Relaxed structures: amorphous SiO2/HfO2 with an oxide layer of 75% Yb and 25% Ca

Each slab has the added oxide between SiO2 below and HfO2 above. Learned potentials melted, quenched and relaxed it. DFT then relaxed only its middle, for up to 12 steps.

A slab (Ca2Hf24O107Si24Yb6), relaxed in r2SCAN:
163
Lattice="10.5 0 0 0 10.5 0 0 0 29" pbc="T T F"
O 7.549 8.555 5.311
O 10.416 8.448 5.448
O 9.002 6.321 5.492
O 5.518 10.246 5.655
O 6.22 2.295 5.843
Si 8.935 7.883 5.852
O 3.552 1.296 5.953
O 8.865 1.651 6.036
O 2.024 6.709 6.105
O 2.268 9.375 6.064
O 0.997 1.225 6.181
Si 5.123 1.172 6.333
O 8.237 4.099 6.302
O 0.493 4.634 6.251
Si 1.264 8.144 6.352
Si 6.49 9.203 6.39
Si 9.44 5.14 6.521
Si 2.34 0.419 6.587
Si 7.66 2.62 6.555
Si 10.136 1.412 7.006
Si 1.809 5.321 6.971
O 5.609 8.139 7.245
O 3.163 4.462 7.274
O 7.305 10.165 7.438
O 8.773 8.165 7.461
O 9.89 0.076 7.884
O 0.75 8.021 7.901
O 5.156 1.197 7.971
O 10.246 2.674 8.034
O 9.471 5.821 7.998
O 2.434 0.303 8.197
O 7.465 2.416 8.159
Si 8.641 9.618 8.163
O 1.423 5.681 8.524
O 5.323 3.706 8.671
Si 4.047 4.688 8.665
O 4.529 6.225 8.677
Si 0.167 6.698 8.697
Si 5.025 7.752 8.721
Si 6.013 2.256 8.868
O 3.753 8.69 9.138
Si 2.781 9.941 9.55
Si 10.05 2.998 9.65
O 6.248 7.956 9.747
O 8.415 9.46 9.752
O 3.29 4.056 9.972
O 10.223 6.939 10.186
O 0.711 3.953 10.273
O 10.068 1.57 10.399
O 6.038 1.947 10.408
O 8.768 3.81 10.383
O 1.471 9.442 10.408
O 3.698 0.16 10.682
Si 7.279 8.775 10.693
Si 2.092 3.995 11.104
O 4.395 6.838 11.424
Yb 4.26 2.001 11.471
Si 9.617 7.129 11.646
O 8.092 7.689 11.635
O 6.414 9.707 11.64
O 2.335 2.659 11.917
Si 9.841 1.343 11.987
Si 8.885 4.112 11.98
O 2.382 5.269 12.095
Yb 4.38 8.844 12.063
Si 1.178 9.405 12.052
O 4.816 4.252 12.302
O 9.419 5.637 12.38
O 0.066 8.201 12.375
O 0.496 0.339 12.502
O 8.434 0.853 12.464
Si 3.929 5.727 12.456
O 9.838 2.947 12.68
O 7.419 4.097 12.767
O 2.485 9.129 12.885
Si 5.934 3.638 13.308
O 5.546 2.031 13.382
Yb 6.913 0.162 13.652
O 4.281 6.191 13.937
O 5.314 9.256 13.879
Ca 7.529 5.865 14.644
O 5.78 4.147 14.841
Ca 9.69 2.372 15.185
O 8.514 0.483 15.258
O 6.055 0.522 15.718
Yb 4.743 2.194 15.732
O 8.413 4.141 15.666
Yb 4.718 9.171 15.797
Yb 4.436 5.766 15.932
O 6.321 7.295 16.02
O 3.214 7.583 16.121
O 3.379 0.546 16.263
O 3.372 3.849 16.376
Hf 7.698 0.438 17.016
O 8.85 2.168 17.355
O 8.584 9.107 17.443
O 6.157 2.441 17.456
Hf 7.754 3.993 17.504
O 5.989 5.261 17.546
O 0.879 5.717 17.601
O 8.524 5.952 17.626
O 0.875 9.271 17.553
O 1.225 2.232 17.698
Hf 2.026 7.514 17.692
O 6.054 9.39 17.654
Hf 7.328 7.585 17.805
Hf 2.216 0.326 17.914
Hf 2.206 4.137 18.017
O 3.372 6.007 18.229
O 3.267 8.952 18.453
O 3.846 0.812 19.009
Hf 10.14 2.173 19.114
O 9.078 3.97 19.107
Hf 9.989 9.249 19.136
O 9.009 0.492 19.161
O 3.827 3.724 19.185
Hf 5.02 5.479 19.243
Hf 9.994 5.843 19.167
Hf 5.248 2.258 19.265
Hf 4.974 9.506 19.28
O 5.94 7.454 19.471
O 8.866 7.571 19.461
O 0.967 7.467 19.604
O 1.018 0.465 19.656
O 6.27 0.542 19.742
O 1.024 4.016 19.692
O 6.355 3.967 19.739
O 5.077 2.249 21.327
O 10.33 2.253 21.317
O 5.079 5.746 21.326
O 10.33 5.745 21.317
O 5.082 9.246 21.325
O 10.333 9.245 21.317
O 2.357 2.241 21.519
O 7.604 2.245 21.522
O 2.357 5.741 21.521
O 7.606 5.744 21.522
O 2.36 9.242 21.516
O 7.607 9.244 21.517
Hf 1.247 0.49 21.801
Hf 6.494 0.493 21.81
Hf 1.244 3.991 21.804
Hf 6.492 3.995 21.812
Hf 1.247 7.49 21.801
Hf 6.495 7.494 21.81
Hf 3.828 2.24 22.911
Hf 9.082 2.244 22.904
Hf 3.829 5.74 22.911
Hf 9.083 5.742 22.905
Hf 3.83 9.24 22.908
Hf 9.084 9.242 22.902
O 2.683 0.489 23.332
O 5.125 0.494 23.282
O 7.938 0.493 23.332
O 10.377 0.496 23.271
O 2.682 3.989 23.334
O 5.123 3.995 23.285
O 7.935 3.994 23.335
O 10.376 3.996 23.278
O 2.683 7.492 23.332
O 5.125 7.493 23.282
O 7.937 7.495 23.333
O 10.377 7.492 23.273

A slab (Ca2Hf24O107Si24Yb6), relaxed in r2SCAN:
163
Lattice="10.5 0 0 0 10.5 0 0 0 29" pbc="T T F"
O 6.747 2.186 5.342
O 5.884 4.93 5.256
O 7.482 9.965 5.408
O 4.007 6.961 5.541
O 6.456 7.503 5.554
O 4.28 2.982 5.705
O 2.08 8.963 5.748
O 2.395 1.121 5.824
Si 5.82 3.424 5.912
O 1.711 3.65 5.908
O 1.597 6.34 5.878
Si 5.43 6.338 5.984
Si 7.099 0.85 6.209
Si 2.645 7.499 6.23
Si 7.484 8.54 6.22
Si 2.865 2.581 6.345
O 9.919 5.189 6.327
O 8.898 7.745 6.267
Si 1.023 4.974 6.519
Si 1.762 10.338 6.579
O 0.201 0.15 6.908
O 5.765 0.5 7.108
O 8.332 1.097 7.228
Si 9.241 6.435 7.157
O 6.34 3.605 7.453
O 5.428 6.012 7.599
O 7.943 5.783 7.848
O 2.886 7.628 7.835
O 7.07 8.876 7.768
O 3.097 2.569 7.944
Si 9.657 0.679 8.039
O 2.472 10.2 8.023
O 1.308 4.886 8.121
Si 6.574 5.019 8.235
O 10.321 6.966 8.278
Si 6.027 9.979 8.359
O 10.076 2.051 8.833
Si 3.154 8.936 8.756
O 4.735 9.194 8.887
O 9.437 9.933 9.069
Si 0.509 5.801 9.195
Si 3.264 2.598 9.568
O 6.706 0.131 9.66
O 6.383 4.939 9.808
O 3.855 4.063 10.085
O 9.928 4.995 10.077
O 3.996 1.379 10.241
O 1.749 2.833 10.197
Si 0.357 2.048 10.287
O 1.556 6.46 10.254
O 2.599 8.863 10.279
Si 9.89 9.848 10.622
O 0.507 0.503 10.75
Si 5.127 4.788 10.823
Si 1.611 7.879 11.118
O 0.096 8.48 11.114
Si 7.149 0.473 11.154
O 7.414 2.053 11.22
O 10.018 2.759 11.451
O 4.469 6.09 11.457
O 8.554 10.13 11.53
Si 9.759 4.367 11.596
O 5.655 3.819 12.005
Ca 3.818 0.258 12.137
O 8.224 4.454 12.089
Yb 2.416 5.227 12.071
Si 7.142 3.24 12.319
O 6.237 10.447 12.387
O 2.275 7.434 12.484
O 0.37 4.958 12.566
O 1.983 0.986 12.96
Ca 4.559 7.147 13.481
O 7.157 2.685 13.795
O 3.309 5.187 13.897
O 6.76 8.027 13.949
Hf 7.52 9.908 14.029
Hf 0.758 0.973 14.342
O 9.395 0.026 14.391
O 4.023 9.89 14.715
O 6.109 5.401 14.921
O 6.425 0.505 15.206
Si 2.898 5.585 15.432
O 1.219 2.555 15.477
Yb 6.207 3.385 15.513
O 1.285 10.06 15.546
O 1.297 5.643 15.593
Hf 7.016 6.901 15.624
O 3.553 7.084 15.643
Si 4.891 0.336 15.682
O 4.385 1.883 15.889
O 7.941 8.962 15.947
Yb 10.375 4.235 16.016
O 8.518 2.968 16.221
O 3.583 4.423 16.38
O 8.586 6.011 16.462
Yb 2.896 8.907 16.512
Yb 9.976 9.555 16.572
Hf 2.773 2.697 17.016
O 4.875 10.022 17.15
O 0.949 8.307 17.407
O 6.222 7.377 17.505
O 1.145 3.797 17.682
O 6.526 3.817 17.651
Hf 6.997 9.359 17.753
O 2.265 0.845 17.876
O 6.955 0.823 17.96
O 9.747 0.806 18.029
Hf 8.102 2.489 18.033
Hf 8.376 6.34 18.441
O 8.606 8.367 18.383
O 3.333 8.064 18.646
O 4.128 2.676 18.709
O 9.059 4.102 18.829
O 10.244 6.319 18.907
Hf 0.842 0.755 19.201
Hf 1.367 7.631 19.189
Yb 5.216 0.861 19.275
Hf 5.427 4.072 19.308
O 4.298 5.634 19.307
Hf 5.066 7.373 19.342
Hf 0.462 4.388 19.429
O 6.122 9.286 19.608
O 6.856 5.961 19.789
O 6.667 2.446 19.893
O 1.272 2.52 19.936
O 1.365 9.476 19.927
O 1.806 5.794 19.958
O 0.216 0.673 21.501
O 5.467 0.67 21.503
O 0.212 4.16 21.511
O 5.463 4.16 21.505
O 0.214 7.659 21.5
O 5.465 7.66 21.498
O 2.74 0.663 21.692
O 7.99 0.666 21.699
O 2.737 4.159 21.705
O 7.988 4.163 21.708
O 2.736 7.657 21.689
O 7.987 7.664 21.696
Hf 1.62 2.41 21.991
Hf 6.872 2.414 21.993
Hf 1.62 5.907 21.99
Hf 6.872 5.912 21.988
Hf 1.625 9.411 21.978
Hf 6.875 9.415 21.986
Hf 4.206 0.66 23.082
Hf 9.46 0.664 23.086
Hf 4.208 4.158 23.088
Hf 9.456 4.162 23.094
Hf 4.205 7.657 23.078
Hf 9.456 7.663 23.083
O 0.248 9.415 23.445
O 5.496 9.411 23.45
O 0.248 2.41 23.465
O 3.057 2.406 23.517
O 5.496 2.412 23.462
O 8.308 2.413 23.521
O 0.247 5.915 23.462
O 3.058 5.913 23.514
O 5.496 5.911 23.454
O 8.306 5.918 23.516
O 3.057 9.408 23.503
O 8.309 9.414 23.514

A slab (Ca2Hf24O107Si24Yb6), relaxed in r2SCAN:
163
Lattice="10.5 0 0 0 10.5 0 0 0 29" pbc="T T F"
O 0.84 8.941 5.153
O 9.098 7.178 5.396
O 3.725 9.862 5.417
O 5.346 7.885 5.472
O 6.382 10.398 5.607
O 1.665 0.791 5.72
O 8.989 4.465 5.658
O 8.192 1.866 5.813
O 4.191 5.452 5.849
O 2.261 3.598 5.885
O 6.791 5.821 5.873
Si 9.937 8.491 5.932
Si 2.143 9.735 5.857
Si 5.168 9.394 6.04
O 8.937 9.77 6.022
Si 8.383 5.905 6.142
Si 7.77 0.373 6.321
Si 5.375 6.476 6.271
Si 1.586 2.216 6.482
Si 9.028 3.075 6.51
O 0.037 2.566 6.688
Si 2.922 4.879 6.676
O 1.899 6.135 6.915
O 2.336 8.826 7.219
O 10.449 7.977 7.387
Si 1.474 7.513 7.695
O 5.347 9.317 7.669
O 8.534 5.994 7.767
O 7.542 0.557 7.917
O 2.355 1.893 7.869
O 5.153 6.781 7.868
O 8.458 3.424 8.008
O 3.437 4.273 8.107
Si 5.214 8.133 8.783
Si 2.932 2.97 8.922
Si 8.52 4.809 8.878
O 1.668 7.228 9.277
Si 7.219 10.288 9.339
O 6.615 8.736 9.52
O 7.079 4.929 9.612
O 4.095 2.297 9.751
O 4.017 8.169 9.79
O 9.784 4.578 9.905
O 6.272 0.886 10.047
O 1.77 3.482 9.995
O 8.63 10.308 10.149
O 10.286 1.932 10.413
Si 2.538 7.945 10.462
Si 0.277 3.484 10.653
Si 5.231 1.829 10.787
O 1.945 9.285 10.99
Si 6.455 4.793 11.091
Si 9.311 0.86 11.174
O 5.858 3.27 11.334
O 5.37 5.98 11.382
O 2.921 6.896 11.715
O 4.436 0.808 11.806
O 8.192 1.68 12.034
O 7.705 5.153 12.062
O 0.206 3.719 12.295
Si 4.426 6.952 12.304
O 10.07 0.062 12.363
Ca 1.817 0.354 12.351
O 4.989 8.48 12.361
Si 4.888 10.071 12.869
Yb 8.538 3.45 13.141
O 6.311 10.452 13.425
Yb 8.359 0.078 13.775
O 4.732 6.333 13.828
Yb 7.343 6.424 13.822
O 3.563 10.136 13.833
O 6.761 4.195 14.173
O 8.175 8.384 14.213
O 4.688 2.371 14.443
Yb 0.917 4.13 14.485
O 9.232 5.184 14.494
O 9.132 1.971 14.658
O 1.536 1.947 14.851
O 2.5 5.386 14.939
Si 5.71 3.401 15.065
Si 4.002 5.839 15.279
Yb 3.477 1.023 15.374
O 9.912 10.01 15.729
O 4.841 4.522 15.893
O 7.409 0.026 16.025
Hf 10.456 1.392 16.024
O 7.244 6.682 15.961
Hf 8.425 8.614 16.139
O 6.665 2.689 16.226
O 10.441 3.704 16.347
O 4.398 6.945 16.377
Hf 8.764 5.368 16.485
O 9.698 7.123 16.696
Si 7.467 1.406 16.831
O 4.5 0.493 17.06
O 8.938 1.793 17.45
O 1.26 1.691 17.893
O 7.133 5.133 17.943
Hf 5.703 6.77 17.877
O 7.115 8.541 17.941
O 1.682 4.912 18.24
O 1.708 8.516 18.152
O 6.714 1.29 18.298
Ca 5.54 3.426 18.284
O 9.579 5.068 18.319
Hf 0.29 3.433 18.419
Yb 0.574 6.818 18.422
Hf 5.423 10.082 18.512
O 4.551 5.476 18.848
O 4.612 8.242 18.803
O 3.75 2.959 19.406
O 9.13 10.247 19.523
O 3.9 0.038 19.66
Hf 2.446 1.44 19.673
Hf 2.765 8.691 19.705
Hf 8.176 1.445 19.784
O 9.323 3.089 19.788
Hf 2.947 4.811 19.757
Hf 8.096 5.044 19.769
O 9.401 7.07 19.759
Hf 8.127 8.55 19.816
O 6.834 6.73 20.123
O 1.413 3.234 20.219
O 6.846 3.371 20.186
O 1.935 6.753 20.189
O 6.666 10.199 20.243
O 1.495 10.251 20.289
O 7.951 1.516 21.849
O 7.955 5.002 21.849
O 7.949 8.504 21.848
O 2.703 1.505 21.858
O 2.705 5.011 21.856
O 2.701 8.507 21.857
O 0.177 1.51 22.044
O 5.425 1.509 22.044
O 0.18 5.01 22.048
O 5.428 5.008 22.042
O 0.175 8.509 22.043
O 5.424 8.509 22.045
Hf 1.297 3.259 22.34
Hf 6.548 3.259 22.335
Hf 1.296 6.76 22.341
Hf 6.543 6.759 22.331
Hf 1.294 10.259 22.339
Hf 6.541 10.259 22.332
Hf 3.962 1.507 23.439
Hf 9.21 1.508 23.433
Hf 3.965 5.007 23.438
Hf 9.209 5.006 23.435
Hf 3.959 8.507 23.44
Hf 9.208 8.507 23.432
O 2.674 3.26 23.809
O 7.921 3.261 23.81
O 2.671 6.76 23.813
O 7.919 6.756 23.801
O 2.668 10.257 23.811
O 7.918 10.26 23.797
O 5.115 3.258 23.862
O 10.362 3.257 23.863
O 5.113 6.757 23.861
O 10.36 6.76 23.865
O 5.111 10.258 23.864
O 10.358 10.258 23.861

A slab (Ca2Hf24O107Si24Yb6), relaxed in r2SCAN:
163
Lattice="10.5 0 0 0 10.5 0 0 0 29" pbc="T T F"
O 9.739 0.756 5.202
O 1.187 9.284 5.332
O 9.006 8.667 5.53
O 8.738 3.546 5.629
O 8.251 6.157 5.614
Si 10.173 9.781 5.788
O 3.973 8.956 5.931
O 6.047 0.08 6.047
O 2.245 6.961 5.989
Si 9.345 2.083 6.113
O 5.645 2.652 6.138
O 3.972 4.904 6.138
O 6.487 8.022 6.2
Si 2.411 8.58 6.204
Si 8.047 7.609 6.327
Si 8.325 4.835 6.551
Si 5.438 9.182 6.606
O 3.032 2.526 6.656
O 0.265 2.458 6.779
Si 4.377 3.445 6.77
Si 6.451 1.424 6.851
Si 2.793 5.747 6.917
O 8.058 1.578 6.973
Si 1.647 2.975 7.411
O 1.712 4.614 7.389
O 6.914 4.845 7.397
O 10.213 9.863 7.409
O 9.506 5.06 7.663
O 2.159 9.079 7.739
O 8.411 7.379 7.936
O 3.34 6.514 8.23
O 5.422 9.258 8.249
O 4.755 3.789 8.33
O 0.404 7.352 8.333
O 5.941 1.275 8.383
Si 0.667 8.96 8.353
Si 9.608 6.411 8.561
O 1.731 2.239 8.84
Si 6.05 4.673 8.778
O 3.5 0.576 9.036
Si 5.052 0.106 9.082
O 5.585 6.048 9.451
Si 4.046 6.539 9.682
O 6.933 3.77 9.824
O 0.633 9.464 9.865
Si 2.766 1.695 9.954
O 9.309 6.119 10.102
O 3.951 8.063 10.117
O 5.151 10.291 10.671
O 3.891 2.522 10.79
O 3.42 5.645 10.864
O 1.657 1.114 11.01
Si 7.425 3.147 11.241
Si 4.087 9.163 11.261
Si 1.138 10.069 11.275
O 8.159 1.706 11.366
O 1.521 3.987 11.595
Ca 10.461 2.579 11.651
O 8.682 4.144 11.717
Si 8.964 5.81 11.659
O 2.551 9.423 11.753
Si 2.7 4.883 12.102
O 6.123 3.1 12.245
O 10.375 10.167 12.235
Si 4.522 2.642 12.321
O 7.654 6.378 12.33
O 10.28 6.259 12.493
O 4.871 8.612 12.501
Yb 8.604 0.413 13.029
O 3.862 4.033 12.979
O 4.176 1.374 13.196
O 2.273 5.891 13.324
O 9.793 2.006 13.771
Si 0.714 6.204 13.832
Si 5.545 9.007 13.887
O 6.771 10.081 13.94
Yb 7.093 5.657 14.235
O 6.038 7.538 14.334
O 0.918 7.643 14.546
O 0.163 4.966 14.72
O 4.296 9.322 14.961
Yb 3.386 1.122 15.203
Hf 10.286 3.087 15.335
O 8.295 3.958 15.335
O 1.991 2.931 15.37
O 4.8 2.749 15.582
Hf 3.593 4.386 15.571
Hf 2.532 8.227 15.563
O 8.129 6.692 15.654
O 1.805 10.129 15.667
O 5.39 5.359 15.838
Yb 6.869 2.572 16.145
O 2.42 6.106 16.177
O 9.011 1.518 16.412
Yb 6.457 7.799 16.356
Yb 8.737 5.408 17.156
O 3.472 0.908 17.393
O 0.028 3.973 17.422
O 4.714 7.396 17.52
O 2.424 8.503 17.509
O 3.535 4.427 17.642
O 7.214 9.289 17.637
O 6.977 4.065 17.662
Hf 1.799 10.454 17.7
O 10.323 9.664 17.837
Hf 8.574 0.255 17.912
O 6.77 1.468 17.975
Hf 1.576 5.45 17.976
O 7.177 6.582 18.141
O 10.335 6.612 18.062
Hf 5.378 5.407 18.153
O 1.211 1.563 18.733
Ca 3.406 2.544 19.049
Hf 3.641 8.006 19.218
Hf 0.173 8.211 19.217
Hf 7.18 2.885 19.319
Hf 10.466 2.938 19.273
Hf 6.797 8.156 19.345
O 8.899 1.567 19.387
O 2.006 6.785 19.366
O 1.593 4.141 19.636
O 5.391 3.912 19.661
O 8.752 4.154 19.697
O 8.732 9.002 19.732
O 5.206 9.328 19.729
O 1.835 9.416 19.693
O 5.161 6.661 19.757
O 3.52 2.898 21.374
O 7.008 2.895 21.377
O 10.495 2.897 21.371
O 0.01 8.148 21.369
O 3.53 8.149 21.367
O 7.02 8.147 21.372
O 0.011 0.175 21.562
O 3.515 0.177 21.56
O 7.014 0.177 21.569
O 0.012 5.423 21.569
O 3.518 5.424 21.57
O 7.014 5.426 21.575
Hf 1.764 9.566 21.847
Hf 1.763 4.317 21.854
Hf 5.266 4.311 21.863
Hf 8.76 4.311 21.86
Hf 5.266 9.562 21.851
Hf 8.762 9.562 21.853
Hf 0.007 1.649 22.954
Hf 3.512 1.647 22.955
Hf 7.01 1.649 22.962
Hf 0.016 6.9 22.955
Hf 3.521 6.902 22.954
Hf 7.018 6.902 22.962
O 1.754 2.947 23.321
O 5.26 2.945 23.339
O 8.754 2.946 23.338
O 1.771 8.2 23.318
O 5.271 8.199 23.33
O 8.767 8.198 23.332
O 1.761 0.507 23.372
O 5.257 0.502 23.378
O 8.763 0.502 23.38
O 1.767 5.761 23.378
O 5.265 5.757 23.386
O 8.769 5.755 23.384

A slab (Ca2Hf24O107Si24Yb6), relaxed in r2SCAN:
163
Lattice="10.5 0 0 0 10.5 0 0 0 29" pbc="T T F"
O 0.157 7.94 5.349
O 8.508 2.124 5.381
O 2.84 7.321 5.431
O 8 7.351 5.392
O 0.565 1.267 5.536
O 2.162 9.77 5.545
O 5.884 2.443 5.621
O 5.411 6.386 5.596
O 7.429 4.682 5.75
O 9.048 9.944 5.747
O 3.276 1.653 5.752
Si 1.643 8.293 5.928
Si 9.534 1 6.014
Si 9.2 8.319 5.998
Si 7.337 3.072 6.055
Si 6.974 6.236 6.068
Si 1.981 0.748 6.161
Si 3.934 6.487 6.291
O 3.195 5.057 6.516
Si 4.66 1.943 6.571
O 4.979 0.571 7.386
O 1.437 8.235 7.525
O 9.583 1.3 7.618
O 9.196 7.953 7.601
O 7.467 2.858 7.663
O 4.41 3.12 7.66
O 7.012 6.582 7.669
O 4.149 7.168 7.732
O 1.915 0.639 7.806
Si 3.121 4.091 7.804
O 1.792 3.168 7.936
O 7.395 0.229 8.233
Si 8.22 1.629 8.421
Si 5.835 0.018 8.639
Si 8.152 7.243 8.629
Si 1.863 1.843 8.898
O 5.383 9.051 9.061
O 3.211 4.928 9.204
Si 4.465 7.731 9.183
Si 1.488 8.157 9.171
O 8.804 6.068 9.567
O 7.861 8.46 9.638
O 0.793 6.735 9.668
O 5.618 1.146 9.797
O 3.024 8.1 9.762
O 3.126 2.084 9.87
O 0.628 1.718 9.958
O 8.539 1.964 9.953
O 5.135 6.529 10.071
O 0.853 9.309 10.054
Si 4.279 5.182 10.42
Si 4.637 2.215 10.488
O 5.12 3.783 10.466
Si 10.018 6.402 10.615
Si 9.758 1.361 10.845
Si 8.342 8.9 11.126
O 9.299 10.3 11.246
O 9.53 7.754 11.483
O 3.479 5.425 11.818
O 10.362 5.356 11.796
Ca 1.317 3.545 11.92
O 4.49 1.785 11.997
O 7.051 8.906 12.009
O 10.028 2.142 12.201
Yb 0.904 9.213 12.185
O 2.323 0.15 12.43
O 1.892 7.406 12.792
Si 3.383 1.186 13.049
Si 3.088 6.343 13.186
O 2.538 2.523 13.491
Yb 5.955 9.412 13.743
Yb 0.155 6.367 13.794
O 4.355 7.041 13.903
O 2.145 5.209 13.994
O 4.408 0.477 14.062
O 10.068 8.372 14.082
O 7.705 10.484 14.118
Ca 8.956 1.786 14.162
O 8.209 3.716 15.112
O 6.961 8.187 15.146
O 4.635 2.761 15.311
Hf 2.819 3.475 15.303
Hf 8.72 9.251 15.272
O 9.936 0.327 15.568
O 10.083 5.559 15.644
O 0.25 2.989 15.716
O 4.655 9.313 15.738
Yb 6.141 4.161 15.821
Si 9.542 4.071 16.018
O 4.13 5.259 15.963
Hf 4.962 7.393 16.033
O 2.559 1.517 16.06
Hf 4.555 0.77 16.193
O 6.618 6.106 16.549
O 6.565 1.117 16.56
O 2.888 7.202 16.823
Hf 0.746 1.065 16.896
O 2.492 4.072 17.245
Si 3.129 5.677 17.439
O 8.891 8.738 17.414
O 8.967 3.732 17.547
O 1.336 9.767 17.541
O 6.073 3.39 17.728
O 5.776 8.184 17.816
Hf 7.55 7.169 17.987
Yb 0.778 7.587 17.989
Hf 7.567 1.93 18.055
O 4.322 0.315 18.221
O 9.445 0.985 18.211
O 9.491 6.379 18.448
O 4.405 5.675 18.475
O 1.655 1.804 18.647
O 1.841 5.808 18.63
Hf 2.035 3.736 19.214
Hf 5.533 9.56 19.239
O 7.147 0.429 19.256
O 7.175 5.738 19.333
Hf 8.999 9.809 19.265
Yb 2.385 10.338 19.297
Hf 5.596 4.424 19.35
Hf 9.004 4.689 19.382
O 7.455 8.487 19.742
O 0.263 8.799 19.738
O 7.475 3.23 19.799
O 3.893 3.326 19.859
O 0.17 3.635 19.862
O 3.819 8.795 19.876
O 2.082 4.592 21.456
O 5.579 4.599 21.453
O 9.081 4.593 21.451
O 2.083 9.84 21.455
O 5.58 9.848 21.451
O 9.077 9.844 21.452
O 2.08 2.063 21.647
O 5.58 2.071 21.645
O 9.081 2.066 21.647
O 2.08 7.313 21.649
O 9.08 7.316 21.642
O 5.58 7.321 21.652
Hf 0.331 3.18 21.937
Hf 3.829 3.183 21.937
Hf 7.331 3.184 21.934
Hf 0.331 8.429 21.934
Hf 3.829 8.432 21.939
Hf 7.331 8.434 21.935
Hf 2.079 0.594 23.039
Hf 5.58 0.597 23.035
Hf 9.079 0.595 23.037
Hf 2.079 5.843 23.04
Hf 5.579 5.847 23.04
Hf 9.079 5.846 23.034
O 0.33 4.55 23.408
O 3.831 4.551 23.412
O 7.33 4.552 23.408
O 0.328 9.8 23.406
O 3.831 9.801 23.412
O 7.33 9.802 23.41
O 0.33 1.741 23.466
O 3.829 1.743 23.463
O 7.329 1.744 23.46
O 0.327 6.992 23.463
O 3.828 6.993 23.467
O 7.333 6.994 23.462

A slab (Ca2Hf24O107Si24Yb6), relaxed in r2SCAN:
163
Lattice="10.5 0 0 0 10.5 0 0 0 29" pbc="T T F"
O 2.934 7.616 5.055
O 2.021 5.082 5.208
O 2.283 10.496 5.423
O 10.009 3.853 5.574
O 4.697 5.555 5.613
Si 3.159 6.142 5.739
O 1.854 2.555 5.828
O 7.084 4.106 5.829
Si 2.674 8.983 5.937
Si 1.091 3.98 6.007
O 6.705 0.15 6.187
Si 2.622 1.268 6.407
O 4.266 1.364 6.394
Si 8.585 3.684 6.42
O 9.384 10.019 6.384
Si 6.032 5.204 6.503
O 4.204 9.258 6.514
Si 5.177 0.056 6.794
O 8.49 2.088 6.764
O 6.965 6.523 6.756
O 1.292 8.655 6.768
Si 8.154 0.487 6.915
O 9.471 7.399 6.987
Si 10.236 8.835 7.179
O 2.877 6.383 7.326
O 1.141 4.42 7.573
O 8.774 4.814 7.601
Si 8.352 6.4 7.619
O 2.164 1.002 7.967
O 5.543 4.683 7.977
Si 2.068 5.465 8.389
O 5.476 10.496 8.357
O 8.065 0.122 8.493
O 10.206 9.215 8.76
O 1.124 6.652 9.103
O 8.1 6.577 9.203
O 3.891 2.172 9.324
Si 5.204 1.224 9.424
Si 2.288 1.774 9.396
O 3.226 4.869 9.358
Si 4.877 5.067 9.43
O 6.616 2.034 9.454
O 5.157 6.695 9.491
Si 7.963 1.145 9.754
O 1.208 2.929 9.794
Si 0.368 7.97 9.781
O 9.261 2.056 9.919
O 3.642 8.961 9.936
O 9.652 4.66 10.443
O 2.041 0.615 10.458
Si 4.616 7.812 10.518
Si 10.262 3.15 10.596
Si 8.787 6.068 10.6
O 5.472 4.274 10.725
O 9.849 7.284 10.835
O 5.075 0.488 10.851
O 1.334 8.644 10.896
Si 2.579 9.699 10.975
O 7.703 0.185 11.086
O 5.961 8.564 11.251
Si 6.221 10.152 11.623
O 3.993 7.016 11.754
O 7.797 6.042 11.851
O 10.449 2.812 12.162
Si 5.919 3.514 12.197
O 7.372 2.807 12.266
O 3.016 9.831 12.477
O 4.689 2.651 12.833
Yb 5.946 6.831 12.911
Ca 1.954 7.042 12.867
O 6.126 0.072 13.149
O 5.937 4.754 13.295
Yb 8.146 0.953 13.498
O 1.767 4.81 13.466
Yb 4.026 0.63 13.825
Ca 8.348 4.872 13.776
Hf 0.87 3.063 13.929
O 8.475 9.301 13.942
O 2.568 2.212 14.298
Yb 3.778 4.231 14.288
O 4.292 6.486 14.257
O 9.963 1.566 14.674
O 7.201 6.903 14.687
O 4.189 9.225 14.66
O 9.742 6.946 14.776
Si 8.504 8.011 14.914
O 7.378 2.236 15.071
Si 3.758 7.781 15.13
O 10.1 4.087 15.218
O 2.158 7.509 15.187
O 2.456 4.519 16.043
Yb 0.827 5.978 16.006
Hf 9.14 2.515 16.219
O 5.062 4.151 16.174
O 4.678 1.181 16.546
O 4.618 7.546 16.509
O 8.194 8.507 16.457
Yb 6.24 6.023 16.553
Hf 6.139 2.481 16.751
O 7.754 4.054 16.867
O 7.757 1.236 17.383
Hf 3.396 4.443 17.763
O 2.305 6.349 17.838
Hf 8.394 9.889 17.842
O 10.313 5.845 17.915
O 2.397 2.59 18.001
O 10.02 2.995 17.989
O 10.263 10.191 17.992
Hf 3.61 7.956 18.208
O 2.753 9.736 18.177
Hf 3.635 1.047 18.306
O 4.842 5.836 18.289
O 7.434 6.245 18.345
Hf 8.811 4.7 18.518
O 5.212 2.914 18.635
O 5.387 8.482 19.066
Hf 0.901 2.749 19.562
Hf 1.126 6.198 19.558
O 0.497 8.003 19.582
O 7.744 9.489 19.634
O 2.461 4.438 19.701
Hf 6.002 6.603 19.724
Hf 0.707 9.94 19.753
O 2.155 1.055 19.916
O 4.727 0.717 19.975
O 3.187 7.354 20.047
O 7.701 3.894 20.051
O 10.264 4.513 20.128
O 10.128 1.164 20.24
Hf 5.956 3.016 20.636
Hf 6.055 9.833 20.766
O 5.148 5.024 20.873
O 6.957 1.352 21.147
O 7.551 6.339 21.159
O 5.521 7.733 21.457
O 1.994 9.541 21.456
O 1.629 2.897 21.581
O 1.848 6.157 21.596
O 10.005 9.516 21.579
Hf 3.205 0.905 21.718
Hf 8.844 4.585 21.835
O 9.891 6.375 21.833
Hf 8.811 0.762 21.87
O 4.254 2.723 21.87
Hf 3.148 4.517 21.895
Hf 3.436 7.941 21.904
O 9.5 2.68 22.075
O 4.432 9.865 22.142
Hf 8.507 7.884 22.241
O 7.504 9.678 22.238
O 6.935 4.097 22.615
Hf 6.062 5.961 22.694
O 4.066 6.108 22.956
Hf 0.812 9.614 23.168
Hf 0.636 2.729 23.275
Hf 0.751 6.267 23.294
O 2.025 0.946 23.381
O 2.105 7.993 23.534
O 10.02 0.764 23.562
O 2.017 4.372 23.604
O 10.041 4.555 23.615
O 7.337 7.088 23.646
O 10.078 8.025 23.719
